Relaxed crystal structures

Zn3SbBr3 (Pm), relaxed in rev-vdW-DF2:
{"group": "Pm", "cell": {"a": 6.924, "b": 4.366, "c": 7.081, "beta": 93.95}, "sites": [["Zn", "1a", 0, 0, 0], ["Zn", "1a", 0.4628, 0, 0.7508], ["Zn", "1b", 0.5327, 0.5, 0.2146], ["Sb", "1a", 0.6447, 0, 0.0751], ["Br", "1a", 0.1117, 0, 0.6777], ["Br", "1b", 0.1537, 0.5, 0.1656], ["Br", "1b", 0.5767, 0.5, 0.5744]]}

Ca4SbAsO (I4mm), relaxed in rev-vdW-DF2:
{"group": "I4mm", "cell": {"a": 4.578, "c": 15.981}, "sites": [["Ca", "2a", 0, 0, 0], ["Ca", "2a", 0, 0, 0.3445], ["Ca", "4b", 0, 0.5, 0.1589], ["Sb", "2a", 0, 0, 0.8031], ["As", "2a", 0, 0, 0.5284], ["O", "2a", 0, 0, 0.1482]]}

CdGa4Sb4Se (R3m), relaxed in rev-vdW-DF2:
{"group": "R3m", "cell": {"a": 4.361, "c": 53.583}, "sites": [["Cd", "3a", 0, 0, 0], ["Ga", "3a", 0, 0, 0.198], ["Ga", "3a", 0, 0, 0.3984], ["Ga", "3a", 0, 0, 0.598], ["Ga", "3a", 0, 0, 0.798], ["Sb", "3a", 0, 0, 0.148], ["Sb", "3a", 0, 0, 0.548], ["Sb", "3a", 0, 0, 0.7479], ["Sb", "3a", 0, 0, 0.948], ["Se", "3a", 0, 0, 0.3522]]}

CdGa4Sb4S (R3m), relaxed in rev-vdW-DF2:
{"group": "R3m", "cell": {"a": 4.336, "c": 52.932}, "sites": [["Cd", "3a", 0, 0, 0], ["Ga", "3a", 0, 0, 0.1959], ["Ga", "3a", 0, 0, 0.3943], ["Ga", "3a", 0, 0, 0.5969], ["Ga", "3a", 0, 0, 0.7949], ["Sb", "3a", 0, 0, 0.1453], ["Sb", "3a", 0, 0, 0.5463], ["Sb", "3a", 0, 0, 0.7443], ["Sb", "3a", 0, 0, 0.9473], ["S", "3a", 0, 0, 0.35]]}

CdGa4Sb4Se (Imm2), relaxed in rev-vdW-DF2:
{"group": "Imm2", "cell": {"a": 4.355, "b": 21.789, "c": 6.197}, "sites": [["Cd", "2a", 0, 0, 0.018], ["Ga", "4d", 0, 0.2035, -0.023], ["Ga", "4d", 0, 0.4003, 0.9959], ["Sb", "4d", 0, 0.1014, 0.7419], ["Sb", "4d", 0, 0.3035, 0.7278], ["Se", "2b", 0, 0.5, 0.7813]]}
